Relaxed structures from a DFT study of the C54 TiSi2(001) / 6.8 H atoms per nm² / C54 TiSi2(001) junction

They can include metastable forms and reference structures, such as a clean host or a free molecule. Learned potentials proposed many of the starting structures, and made any amorphous part.

The stack (H4Si60Ti30), relaxed in r2SCAN under constraints:
94
Lattice="8.2279 0 0 -4.1139 7.1682 0 0 0 33" pbc="T T F"
Ti 2.057 1.195 6.5
Si 4.834 1.195 6.5
Si 7.508 1.195 6.5
Ti -2.057 3.584 6.5
Si 0.72 3.584 6.5
Si 3.394 3.584 6.5
Si -3.394 5.973 6.5
Si -0.72 5.973 6.5
Ti 2.057 5.973 6.5
Ti 0 0 8.63
Si 2.777 0 8.63
Si 5.451 0 8.63
Si -1.337 2.389 8.63
Si 1.337 2.389 8.63
Ti 4.114 2.389 8.63
Ti 0 4.779 8.63
Si 2.777 4.779 8.63
Si 5.451 4.779 8.63
Si 0.746 1.211 10.766
Si 3.373 1.189 10.79
Ti 6.17 1.196 10.767
Si -0.731 3.57 10.785
Ti 2.061 3.584 10.759
Si 4.859 3.607 10.762
Ti -2.054 5.977 10.768
Si 0.733 5.974 10.786
Si 3.382 5.958 10.776
Ti 0 2.361 12.946
Si 2.755 2.424 12.925
Si 5.316 2.383 12.868
Si 1.337 4.75 12.91
Si -1.311 4.772 12.892
Ti 4.12 4.764 12.941
Si -2.92 7.144 12.883
Si 2.753 7.135 12.902
Ti 0.001 7.156 12.958
H 6.769 2.164 14.034
H -1.476 6.941 14.033
Ti 6.168 3.58 15.046
Si 7.615 0.993 15.135
Ti 2.041 1.175 15.059
Si 4.775 1.28 15.101
Si 3.412 3.514 15.1
Si 0.734 3.629 15.068
Ti 2.044 5.973 15.057
Si 4.769 5.966 15.115
Si -0.595 5.782 15.154
Si 3.509 0.998 17.207
Si -0.603 3.383 17.196
Si 4.763 3.642 17.219
Si 0.671 1.204 17.266
Ti 6.161 1.192 17.285
Ti 2.038 3.572 17.303
Si 3.415 5.906 17.262
Ti -2.06 5.963 17.303
Si 0.734 6.021 17.283
H 2.639 2.167 18.322
H -1.459 4.542 18.307
Ti 4.116 2.377 19.389
Si 6.868 2.357 19.441
Ti -0.001 4.749 19.402
Si 2.757 4.814 19.431
Si 1.341 7.14 19.438
Ti -4.103 7.151 19.416
Si 1.196 2.369 19.48
Si 5.316 4.763 19.472
Si -1.311 7.156 19.461
Ti 2.06 1.195 21.584
Si 4.849 1.194 21.563
Si 7.494 1.18 21.574
Si 0.743 3.602 21.588
Si 3.374 3.575 21.561
Ti 6.171 3.583 21.582
Si -3.366 5.99 21.587
Si -0.728 5.956 21.567
Ti 2.063 5.973 21.592
Ti 0.002 2.387 23.72
Si 2.779 2.387 23.72
Si 5.453 2.387 23.72
Si -1.335 4.776 23.72
Si 1.339 4.776 23.72
Ti 4.116 4.776 23.72
Si -2.775 7.166 23.72
Ti 0.002 7.166 23.72
Si 2.779 7.166 23.72
Si 0.722 1.192 25.85
Si 3.396 1.192 25.85
Ti 6.173 1.192 25.85
Si -0.718 3.582 25.85
Ti 2.059 3.582 25.85
Si 4.836 3.582 25.85
Ti -2.055 5.971 25.85
Si 0.722 5.971 25.85
Si 3.396 5.971 25.85

The stack (H4Si60Ti30), relaxed in r2SCAN under constraints:
94
Lattice="8.2279 0 0 -4.1139 7.1682 0 0 0 33" pbc="T T F"
Ti 2.057 1.195 6.5
Si 4.834 1.195 6.5
Si 7.508 1.195 6.5
Ti -2.057 3.584 6.5
Si 0.72 3.584 6.5
Si 3.394 3.584 6.5
Si -3.394 5.973 6.5
Si -0.72 5.973 6.5
Ti 2.057 5.973 6.5
Ti 0 0 8.63
Si 2.777 0 8.63
Si 5.451 0 8.63
Si -1.337 2.389 8.63
Si 1.337 2.389 8.63
Ti 4.114 2.389 8.63
Ti 0 4.779 8.63
Si 2.777 4.779 8.63
Si 5.451 4.779 8.63
Si 0.738 1.226 10.753
Si 3.378 1.188 10.793
Ti 6.168 1.193 10.76
Si -0.737 3.552 10.753
Ti 2.062 3.585 10.76
Si 4.853 3.588 10.794
Ti -2.056 5.973 10.775
Si 0.74 5.976 10.787
Si 3.377 5.969 10.785
Si 1.2 0.039 12.854
Si 6.861 0.023 12.924
Ti 0 2.39 12.928
Si 2.788 2.42 12.908
Si 5.441 2.352 12.915
Si -1.197 4.741 12.858
Si 1.371 4.748 12.929
Ti 4.131 4.796 12.961
Ti -0.012 7.153 12.964
H -2.628 5.042 14.047
H -1.485 6.904 14.048
Ti 2.051 1.175 15.047
Si 7.5 1.161 15.062
Si 4.82 1.273 15.106
Si 3.411 3.492 15.081
Ti -2.05 3.603 15.05
Si 0.724 3.61 15.077
Ti 2.059 5.97 15.068
Si -0.553 5.81 15.177
Si 4.67 6.147 15.18
Si 3.47 1.12 17.217
Si 0.608 1.384 17.204
Si -0.649 3.581 17.244
Si 4.715 3.769 17.197
Ti 6.194 1.209 17.304
Ti 2.075 3.577 17.296
Si 3.373 5.918 17.297
Ti -2.046 5.974 17.301
Si 0.721 6.051 17.291
H 1.467 0.227 18.309
H 5.593 2.615 18.318
Ti 0.007 0.023 19.407
Si 1.364 2.412 19.446
Ti 4.117 2.394 19.39
Ti -0.001 4.786 19.419
Si 2.78 4.798 19.449
Si 1.366 7.137 19.444
Si 2.918 0.005 19.476
Si -1.189 2.409 19.476
Si 5.433 4.782 19.458
Ti 2.064 1.187 21.586
Si 4.858 1.2 21.567
Si 7.489 1.172 21.589
Ti -2.053 3.576 21.586
Si 0.74 3.592 21.578
Si 3.387 3.575 21.568
Si -0.741 5.95 21.59
Si -3.377 5.981 21.568
Ti 2.058 5.967 21.597
Ti 0.006 2.384 23.723
Si 2.783 2.384 23.723
Si 5.457 2.384 23.723
Si -1.331 4.773 23.723
Si 1.343 4.773 23.723
Ti 4.12 4.773 23.723
Si -2.771 7.163 23.723
Ti 0.006 7.163 23.723
Si 2.783 7.163 23.723
Si 0.726 1.189 25.854
Si 3.4 1.189 25.854
Ti 6.177 1.189 25.854
Si -0.714 3.579 25.854
Ti 2.063 3.579 25.854
Si 4.84 3.579 25.854
Ti -2.051 5.968 25.854
Si 0.726 5.968 25.854
Si 3.4 5.968 25.854

The stack (H4Si60Ti30), relaxed in r2SCAN under constraints:
94
Lattice="8.2279 0 0 -4.1139 7.1682 0 0 0 33" pbc="T T F"
Ti 2.057 1.195 6.5
Si 4.834 1.195 6.5
Si 7.508 1.195 6.5
Ti -2.057 3.584 6.5
Si 0.72 3.584 6.5
Si 3.394 3.584 6.5
Si -3.394 5.973 6.5
Si -0.72 5.973 6.5
Ti 2.057 5.973 6.5
Ti 0 0 8.63
Si 2.777 0 8.63
Si 5.451 0 8.63
Si -1.337 2.389 8.63
Si 1.337 2.389 8.63
Ti 4.114 2.389 8.63
Ti 0 4.779 8.63
Si 2.777 4.779 8.63
Si 5.451 4.779 8.63
Si 0.738 1.225 10.753
Si 3.375 1.193 10.796
Ti 6.167 1.192 10.759
Si -0.736 3.552 10.752
Ti 2.061 3.584 10.761
Si 4.85 3.592 10.791
Ti -2.055 5.974 10.775
Si 0.741 5.974 10.787
Si 3.378 5.967 10.785
Si 1.201 0.04 12.858
Si 6.857 0.018 12.919
Ti -0.001 2.39 12.928
Si 2.787 2.428 12.921
Si 5.442 2.36 12.901
Si -1.198 4.742 12.854
Si 1.368 4.744 12.934
Ti 4.129 4.794 12.966
Ti -0.014 7.15 12.959
H -1.486 6.907 14.047
H -2.63 5.046 14.051
Ti -2.05 3.604 15.041
Ti 2.052 1.177 15.054
Si 7.487 1.154 15.051
Si 4.832 1.286 15.07
Si 3.421 3.505 15.115
Si 0.714 3.603 15.085
Ti 2.059 5.967 15.069
Si -0.552 5.803 15.176
Si 4.67 6.145 15.182
Si 3.559 1.02 17.174
Si 0.554 1.362 17.18
Si 4.808 3.66 17.241
Ti 6.171 1.198 17.287
Si -0.712 3.562 17.271
Ti 2.051 3.561 17.315
Si 3.398 5.879 17.286
Ti -2.05 5.988 17.302
Si 0.742 6.011 17.305
H 1.487 0.258 18.308
H 2.631 2.12 18.306
Ti 0.016 0.015 19.397
Si -1.366 2.422 19.422
Ti 4.101 2.371 19.39
Si 5.443 4.737 19.435
Ti 0.003 4.775 19.428
Si 1.373 7.148 19.437
Si 1.2 2.423 19.502
Si 2.788 4.805 19.455
Si -1.199 7.126 19.498
Ti 2.057 1.191 21.581
Si 4.852 1.198 21.571
Si 7.489 1.191 21.569
Si 0.738 3.613 21.603
Si 3.38 3.573 21.565
Ti 6.169 3.581 21.595
Si -0.736 5.94 21.602
Si -3.373 5.972 21.56
Ti 2.063 5.973 21.597
Ti 0.002 2.386 23.725
Si 2.779 2.386 23.725
Si 5.453 2.386 23.725
Si -1.335 4.776 23.725
Si 1.339 4.776 23.725
Ti 4.116 4.776 23.725
Si -2.775 7.165 23.725
Ti 0.002 7.165 23.725
Si 2.779 7.165 23.725
Si 0.722 1.192 25.856
Si 3.396 1.192 25.856
Ti 6.173 1.192 25.856
Si -0.718 3.581 25.856
Ti 2.059 3.581 25.856
Si 4.836 3.581 25.856
Ti -2.055 5.97 25.856
Si 0.722 5.97 25.856
Si 3.396 5.97 25.856

The stack (H4Si60Ti30), relaxed in r2SCAN under constraints:
94
Lattice="8.2279 0 0 -4.1139 7.1682 0 0 0 33" pbc="T T F"
Ti 2.057 1.195 6.5
Si 4.834 1.195 6.5
Si 7.508 1.195 6.5
Ti -2.057 3.584 6.5
Si 0.72 3.584 6.5
Si 3.394 3.584 6.5
Si -3.394 5.973 6.5
Si -0.72 5.973 6.5
Ti 2.057 5.973 6.5
Ti 0 0 8.63
Si 2.777 0 8.63
Si 5.451 0 8.63
Si -1.337 2.389 8.63
Si 1.337 2.389 8.63
Ti 4.114 2.389 8.63
Ti 0 4.779 8.63
Si 2.777 4.779 8.63
Si 5.451 4.779 8.63
Si 0.745 1.216 10.761
Si 3.38 1.19 10.79
Ti 6.172 1.192 10.768
Si -0.727 3.57 10.779
Ti 2.058 3.584 10.759
Si 4.845 3.594 10.779
Ti -2.058 5.974 10.767
Si 0.737 5.975 10.793
Si 3.368 5.954 10.762
Si 1.254 0.001 12.881
Si 6.98 0.003 12.889
Ti -0.002 2.371 12.939
Si 2.792 2.432 12.906
Si 5.442 2.41 12.899
Si -1.33 4.749 12.892
Si 1.325 4.732 12.915
Ti 4.119 4.799 12.934
Ti 4.116 0.001 12.965
H 5.57 0.234 14.067
H -1.441 6.935 14.073
Ti 2.065 1.195 15.05
Si -0.646 1.148 15.122
Si 0.719 3.594 15.087
Si 3.396 3.566 15.061
Ti 6.169 3.581 15.056
Si -0.607 5.727 15.128
Si -3.455 6.031 15.107
Ti 2.049 5.977 15.06
Si 4.717 1.42 15.158
Si -0.644 3.512 17.226
Si 4.722 3.777 17.205
Si 3.451 5.976 17.244
Si 0.607 6.193 17.222
Si 3.378 1.14 17.278
Si 0.703 1.25 17.255
Ti 6.177 1.208 17.304
Ti 2.08 3.595 17.299
Ti -2.036 5.964 17.284
H 5.574 2.622 18.314
H 1.476 5.002 18.314
Ti -0.006 0.012 19.411
Si 2.778 0.024 19.439
Si 1.36 2.349 19.427
Ti 4.114 2.414 19.404
Si -2.75 4.807 19.44
Ti 0.006 4.787 19.391
Si 5.431 0.013 19.466
Si -1.198 2.4 19.476
Si 2.922 4.799 19.473
Ti 2.056 1.191 21.592
Si 4.845 1.209 21.568
Si 7.484 1.173 21.587
Ti -2.052 3.581 21.582
Si 0.744 3.588 21.561
Si 3.372 3.564 21.586
Si -3.376 5.985 21.573
Si -0.731 5.97 21.563
Ti 2.058 5.968 21.584
Ti 0.003 2.387 23.72
Si 2.78 2.387 23.72
Si 5.454 2.387 23.72
Si -1.334 4.776 23.72
Si 1.34 4.776 23.72
Ti 4.117 4.776 23.72
Si -2.774 7.166 23.72
Ti 0.003 7.166 23.72
Si 2.78 7.166 23.72
Si 0.723 1.192 25.85
Si 3.397 1.192 25.85
Ti 6.174 1.192 25.85
Si -0.717 3.582 25.85
Ti 2.06 3.582 25.85
Si 4.837 3.582 25.85
Ti -2.054 5.971 25.85
Si 0.723 5.971 25.85
Si 3.397 5.971 25.85

The stack (H4Si60Ti30), relaxed in r2SCAN under constraints:
94
Lattice="8.2279 0 0 -4.1139 7.1682 0 0 0 33" pbc="T T F"
Ti 2.057 1.195 6.5
Si 4.834 1.195 6.5
Si 7.508 1.195 6.5
Ti -2.057 3.584 6.5
Si 0.72 3.584 6.5
Si 3.394 3.584 6.5
Si -3.394 5.973 6.5
Si -0.72 5.973 6.5
Ti 2.057 5.973 6.5
Ti 0 0 8.63
Si 2.777 0 8.63
Si 5.451 0 8.63
Si -1.337 2.389 8.63
Si 1.337 2.389 8.63
Ti 4.114 2.389 8.63
Ti 0 4.779 8.63
Si 2.777 4.779 8.63
Si 5.451 4.779 8.63
Si 0.747 1.215 10.762
Si 3.379 1.191 10.791
Ti 6.173 1.193 10.767
Si -0.73 3.573 10.78
Ti 2.057 3.584 10.758
Si 4.842 3.597 10.778
Ti -2.057 5.975 10.767
Si 0.737 5.975 10.793
Si 3.37 5.952 10.761
Si 6.976 -0.001 12.884
Ti -0.006 2.369 12.938
Si 2.789 2.429 12.907
Si 5.445 2.419 12.892
Si 1.322 4.729 12.914
Si -1.328 4.758 12.899
Ti 4.115 4.798 12.935
Si -2.865 7.166 12.885
Ti 4.119 0 12.965
H 5.563 0.233 14.074
H -1.454 6.934 14.058
Si -0.656 1.144 15.114
Ti 2.069 1.184 15.058
Si 4.723 1.447 15.134
Ti -2.059 3.593 15.056
Si 0.712 3.586 15.083
Si 3.389 3.555 15.065
Si -0.602 5.753 15.15
Ti 2.052 5.968 15.053
Si 4.761 6.029 15.115
Si 3.509 0.935 17.216
Si 0.66 1.239 17.236
Si -0.643 3.522 17.234
Si 4.72 3.797 17.2
Ti 6.163 1.198 17.292
Ti 2.065 3.583 17.296
Ti -2.051 5.958 17.293
Si 0.729 5.995 17.284
Si 3.406 5.965 17.266
H 2.67 2.149 18.273
H 5.572 2.616 18.292
Ti 0.009 0.013 19.412
Ti 4.112 2.383 19.384
Ti 0.002 4.753 19.415
Si 2.795 4.822 19.435
Si 1.328 7.122 19.443
Si -1.245 2.385 19.464
Si 1.256 2.383 19.465
Si 5.445 4.793 19.45
Si -1.328 7.132 19.458
Ti 2.059 1.19 21.582
Si 4.852 1.192 21.558
Si 7.484 1.167 21.587
Si 0.748 3.598 21.589
Si 3.38 3.575 21.557
Ti 6.175 3.576 21.582
Si -3.381 5.978 21.569
Si -0.725 5.954 21.572
Ti 2.06 5.967 21.591
Ti 0.003 2.382 23.719
Si 2.78 2.382 23.719
Si 5.454 2.382 23.719
Si -1.334 4.772 23.719
Si 1.34 4.772 23.719
Ti 4.117 4.772 23.719
Si -2.774 7.161 23.719
Ti 0.003 7.161 23.719
Si 2.78 7.161 23.719
Si 0.723 1.188 25.849
Si 3.397 1.188 25.849
Ti 6.174 1.188 25.849
Si -0.717 3.577 25.849
Ti 2.06 3.577 25.849
Si 4.837 3.577 25.849
Ti -2.054 5.967 25.849
Si 0.723 5.967 25.849
Si 3.397 5.967 25.849

The stack (H4Si60Ti30), relaxed in r2SCAN under constraints:
94
Lattice="8.2279 0 0 -4.1139 7.1682 0 0 0 33" pbc="T T F"
Ti 2.057 1.195 6.5
Si 4.834 1.195 6.5
Si 7.508 1.195 6.5
Ti -2.057 3.584 6.5
Si 0.72 3.584 6.5
Si 3.394 3.584 6.5
Si -3.394 5.973 6.5
Si -0.72 5.973 6.5
Ti 2.057 5.973 6.5
Ti 0 0 8.63
Si 2.777 0 8.63
Si 5.451 0 8.63
Si -1.337 2.389 8.63
Si 1.337 2.389 8.63
Ti 4.114 2.389 8.63
Ti 0 4.779 8.63
Si 2.777 4.779 8.63
Si 5.451 4.779 8.63
Si 0.736 1.195 10.79
Si 3.381 1.18 10.774
Ti 6.173 1.201 10.768
Si -0.742 3.577 10.793
Ti 2.056 3.584 10.768
Si 4.862 3.599 10.765
Ti -2.052 5.973 10.761
Si 0.742 5.995 10.759
Si 3.389 5.956 10.78
Si 2.75 2.352 12.901
Si 5.306 2.364 12.887
Si -1.347 4.818 12.927
Si 1.21 4.774 12.866
Ti 4.115 4.75 12.945
Si -2.775 7.13 12.917
Ti 0.009 7.154 12.934
Si 2.788 7.153 12.874
Ti 0.004 2.377 12.965
H 6.741 2.173 14.025
H 2.674 4.556 14.055
Ti 2.051 5.981 15.046
Si 7.682 0.911 15.106
Ti 2.037 1.194 15.065
Si 4.746 1.186 15.111
Si 3.499 3.359 15.124
Ti 6.147 3.59 15.067
Si 0.684 3.678 15.103
Si -0.686 5.923 15.102
Si -3.367 5.981 15.094
H -1.196 2.363 16.168
Si 4.689 3.818 17.244
Si 3.414 1.112 17.268
Si 0.743 1.247 17.31
Ti 6.189 1.177 17.28
Si -0.598 3.635 17.266
Ti 2.072 3.586 17.285
Ti -2.048 5.963 17.306
Si 0.69 6.04 17.265
Si 3.408 5.951 17.274
H 5.573 2.62 18.268
Ti 0.001 0.014 19.423
Si 2.788 0.023 19.441
Si 1.379 2.382 19.435
Ti 4.131 2.402 19.397
Ti 0.003 4.788 19.423
Si 2.785 4.811 19.43
Si 1.328 7.135 19.44
Si -1.191 2.401 19.456
Si 5.442 4.815 19.467
Ti 2.066 1.199 21.589
Si 4.859 1.205 21.558
Si 7.491 1.178 21.584
Ti -2.044 3.582 21.577
Si 0.75 3.592 21.571
Si 3.391 3.585 21.56
Si -3.38 5.992 21.577
Si -0.727 5.974 21.569
Ti 2.063 5.974 21.588
Si 1.345 0.003 23.718
Ti 4.122 0.003 23.718
Si 6.899 0.003 23.718
Ti 0.008 2.393 23.718
Si 2.785 2.393 23.718
Si 5.459 2.393 23.718
Si -1.329 4.782 23.718
Si 1.345 4.782 23.718
Ti 4.122 4.782 23.718
Si 0.728 1.198 25.848
Si 3.402 1.198 25.848
Ti 6.179 1.198 25.848
Si -0.712 3.587 25.848
Ti 2.065 3.587 25.848
Si 4.842 3.587 25.848
Ti -2.049 5.977 25.848
Si 0.728 5.977 25.848
Si 3.402 5.977 25.848

The stack (H4Si60Ti30), relaxed in r2SCAN under constraints:
94
Lattice="8.2279 0 0 -4.1139 7.1682 0 0 0 33" pbc="T T F"
Ti 2.057 1.195 6.5
Si 4.834 1.195 6.5
Si 7.508 1.195 6.5
Ti -2.057 3.584 6.5
Si 0.72 3.584 6.5
Si 3.394 3.584 6.5
Si -3.394 5.973 6.5
Si -0.72 5.973 6.5
Ti 2.057 5.973 6.5
Ti 0 0 8.63
Si 2.777 0 8.63
Si 5.451 0 8.63
Si -1.337 2.389 8.63
Si 1.337 2.389 8.63
Ti 4.114 2.389 8.63
Ti 0 4.779 8.63
Si 2.777 4.779 8.63
Si 5.451 4.779 8.63
Si 0.745 1.216 10.756
Si 3.375 1.196 10.792
Ti 6.171 1.191 10.77
Si -0.728 3.571 10.774
Ti 2.057 3.587 10.764
Si 4.843 3.595 10.779
Ti -2.057 5.976 10.768
Si 0.74 5.972 10.795
Si 3.368 5.952 10.76
Si 1.238 0.002 12.878
Ti -0.009 2.361 12.928
Si 2.798 2.441 12.916
Si 5.444 2.412 12.9
Si -1.329 4.749 12.886
Si 1.32 4.726 12.936
Ti 4.122 4.799 12.935
Si 2.861 7.163 12.883
Ti 4.116 0.003 12.959
H -1.47 6.966 14.03
H 5.564 0.223 14.072
Si 7.579 1.127 15.118
Ti 2.067 1.201 15.056
Si 0.673 3.532 15.073
Ti -2.043 3.579 15.057
Si 3.437 3.575 15.084
Si -0.649 5.767 15.1
Si -3.441 6.022 15.11
Ti 2.05 5.978 15.095
Si 4.726 1.42 15.153
H 1.198 4.853 16.269
Si 0.69 1.239 17.265
Si 3.377 1.193 17.289
Ti 6.176 1.191 17.296
Si -0.699 3.477 17.278
Ti 2.075 3.579 17.305
Si 4.82 3.652 17.266
Si 3.515 5.936 17.255
Ti -2.024 5.966 17.284
Si 0.551 6.28 17.281
H 1.499 4.993 18.352
Si 2.785 0.027 19.441
Si 1.321 2.348 19.442
Si -1.331 2.406 19.441
Ti 4.116 2.408 19.423
Ti 0.014 4.792 19.4
Si 5.495 4.757 19.421
Ti -4.107 7.167 19.416
Si 5.468 0.039 19.48
Si 2.935 4.793 19.47
Ti 2.061 1.192 21.591
Si 4.844 1.211 21.578
Si 7.504 1.19 21.568
Ti -2.049 3.584 21.589
Si 0.745 3.591 21.559
Si 3.376 3.562 21.59
Si -3.362 5.975 21.567
Si -0.723 5.969 21.564
Ti 2.07 5.97 21.583
Ti 0.01 2.388 23.72
Si 2.786 2.388 23.72
Si 5.46 2.388 23.72
Si -1.328 4.777 23.72
Si 1.347 4.777 23.72
Ti 4.123 4.777 23.72
Si -2.767 7.167 23.72
Ti 0.01 7.167 23.72
Si 2.786 7.167 23.72
Si 0.729 1.193 25.85
Si 3.403 1.193 25.85
Ti 6.18 1.193 25.85
Si -0.71 3.583 25.85
Ti 2.066 3.583 25.85
Si 4.843 3.583 25.85
Ti -2.047 5.972 25.85
Si 0.729 5.972 25.85
Si 3.403 5.972 25.85

The stack (H4Si60Ti30), relaxed in r2SCAN under constraints:
94
Lattice="8.2279 0 0 -4.1139 7.1682 0 0 0 33" pbc="T T F"
Ti 2.057 1.195 6.5
Si 4.834 1.195 6.5
Si 7.508 1.195 6.5
Ti -2.057 3.584 6.5
Si 0.72 3.584 6.5
Si 3.394 3.584 6.5
Si -3.394 5.973 6.5
Si -0.72 5.973 6.5
Ti 2.057 5.973 6.5
Ti 0 0 8.63
Si 2.777 0 8.63
Si 5.451 0 8.63
Si -1.337 2.389 8.63
Si 1.337 2.389 8.63
Ti 4.114 2.389 8.63
Ti 0 4.779 8.63
Si 2.777 4.779 8.63
Si 5.451 4.779 8.63
Si 0.734 1.194 10.782
Si 3.372 1.193 10.78
Ti 6.167 1.195 10.768
Si -0.737 3.578 10.785
Ti 2.056 3.585 10.765
Si 4.854 3.611 10.758
Ti -2.053 5.976 10.759
Si 0.738 5.973 10.786
Si 3.386 5.957 10.776
Ti 4.124 0.006 12.93
Ti -0.01 2.367 12.935
Si 2.751 2.408 12.927
Si 5.312 2.39 12.865
Si -1.32 4.814 12.896
Si 1.334 4.754 12.935
Ti 4.118 4.766 12.931
Si -2.78 7.138 12.919
Si 2.79 7.134 12.895
H 6.749 2.168 14.015
Ti -2.052 3.583 15.037
Si -0.727 5.94 15.038
Si 7.626 0.998 15.124
Ti 2.045 1.201 15.064
Si 4.765 1.268 15.078
Si 3.451 3.514 15.089
Si 0.676 3.575 15.063
Si -3.399 5.996 15.071
Ti 2.052 5.983 15.087
H 1.166 4.87 16.234
Si 3.463 1.139 17.2
Si 4.827 3.667 17.241
Si 3.52 5.939 17.245
Ti 6.166 1.18 17.277
Si 0.656 1.257 17.255
Si -0.712 3.478 17.252
Ti 2.067 3.584 17.31
Ti -2.023 5.988 17.282
Si 0.577 6.218 17.28
H 2.611 2.187 18.402
H 1.495 5.011 18.359
Ti 0.02 0.01 19.416
Si -1.372 2.412 19.423
Ti 4.119 2.408 19.41
Si -2.727 4.764 19.418
Ti 0.012 4.782 19.4
Si 5.473 0.037 19.474
Si 1.165 2.373 19.493
Si 2.957 4.827 19.476
Si -1.311 7.164 19.454
Ti 2.06 1.203 21.586
Si 4.849 1.217 21.578
Si 7.499 1.201 21.573
Ti -2.045 3.592 21.591
Si 0.762 3.623 21.588
Si 3.373 3.571 21.585
Si -3.356 5.982 21.571
Si -0.717 5.971 21.572
Ti 2.078 5.981 21.586
Si 1.349 0.009 23.724
Ti 4.126 0.009 23.724
Si 6.903 0.009 23.724
Ti 0.012 2.398 23.724
Si 2.789 2.398 23.724
Si 5.463 2.398 23.724
Si -1.325 4.788 23.724
Si 1.349 4.788 23.724
Ti 4.126 4.788 23.724
Si 0.732 1.204 25.854
Si 3.406 1.204 25.854
Ti 6.183 1.204 25.854
Si -0.708 3.593 25.854
Ti 2.069 3.593 25.854
Si 4.846 3.593 25.854
Ti -2.045 5.982 25.854
Si 0.732 5.982 25.854
Si 3.406 5.982 25.854

The stack (H4Si60Ti30), relaxed in r2SCAN under constraints:
94
Lattice="8.2279 0 0 -4.1139 7.1682 0 0 0 33" pbc="T T F"
Ti 2.057 1.195 6.5
Si 4.834 1.195 6.5
Si 7.508 1.195 6.5
Ti -2.057 3.584 6.5
Si 0.72 3.584 6.5
Si 3.394 3.584 6.5
Si -3.394 5.973 6.5
Si -0.72 5.973 6.5
Ti 2.057 5.973 6.5
Ti 0 0 8.63
Si 2.777 0 8.63
Si 5.451 0 8.63
Si -1.337 2.389 8.63
Si 1.337 2.389 8.63
Ti 4.114 2.389 8.63
Ti 0 4.779 8.63
Si 2.777 4.779 8.63
Si 5.451 4.779 8.63
Si 0.736 1.196 10.785
Si 3.373 1.191 10.784
Ti 6.17 1.195 10.768
Si -0.732 3.573 10.788
Ti 2.058 3.584 10.763
Si 4.855 3.608 10.754
Ti -2.052 5.974 10.761
Si 0.733 5.979 10.784
Si 3.39 5.958 10.773
Ti 4.112 0.002 12.939
Si 2.749 2.414 12.928
Si 5.33 2.383 12.855
Si -1.317 4.809 12.902
Si 1.33 4.761 12.914
Ti 4.117 4.76 12.925
Si -2.781 7.137 12.911
Si 2.77 7.131 12.882
Ti 0 2.374 12.95
H 6.757 2.162 14.006
Ti 6.159 3.574 15.048
Si -0.5 0.892 15.075
Ti 2.045 1.192 15.068
Si 4.638 1.374 15.053
Si 3.39 3.558 15.094
Si 0.705 3.672 15.083
Si -0.706 5.898 15.068
Si -3.363 5.958 15.063
Ti 2.065 5.97 15.065
H 5.298 0.047 16.107
H -1.184 2.283 16.067
Si 3.541 5.764 17.222
Si 3.378 1.149 17.297
Ti 6.169 1.194 17.256
Si 0.738 1.265 17.303
Si -0.664 3.576 17.291
Ti 2.047 3.598 17.301
Si 4.8 3.602 17.282
Si 0.61 5.939 17.27
Ti -2.061 5.96 17.291
H 2.652 6.943 18.291
Si 2.746 0.011 19.434
Si -1.315 2.423 19.432
Ti 4.118 2.371 19.427
Si 5.443 4.745 19.434
Ti 0.007 4.778 19.436
Ti 4.109 7.152 19.404
Si 1.336 2.374 19.451
Si 2.797 4.747 19.459
Si 1.195 7.157 19.465
Ti 2.059 1.191 21.591
Si 4.863 1.213 21.59
Si 7.492 1.185 21.562
Ti -2.052 3.58 21.587
Si 0.737 3.583 21.577
Si 3.387 3.567 21.578
Si -3.379 5.971 21.566
Si -0.74 5.967 21.578
Ti 2.056 5.974 21.578
Ti 0.002 2.386 23.721
Si 2.779 2.386 23.721
Si 5.453 2.386 23.721
Si -1.335 4.775 23.721
Si 1.339 4.775 23.721
Ti 4.116 4.775 23.721
Si -2.774 7.164 23.721
Ti 0.002 7.164 23.721
Si 2.779 7.164 23.721
Si 0.722 1.191 25.852
Si 3.396 1.191 25.852
Ti 6.173 1.191 25.852
Si -0.717 3.58 25.852
Ti 2.059 3.58 25.852
Si 4.836 3.58 25.852
Ti -2.054 5.97 25.852
Si 0.722 5.97 25.852
Si 3.396 5.97 25.852
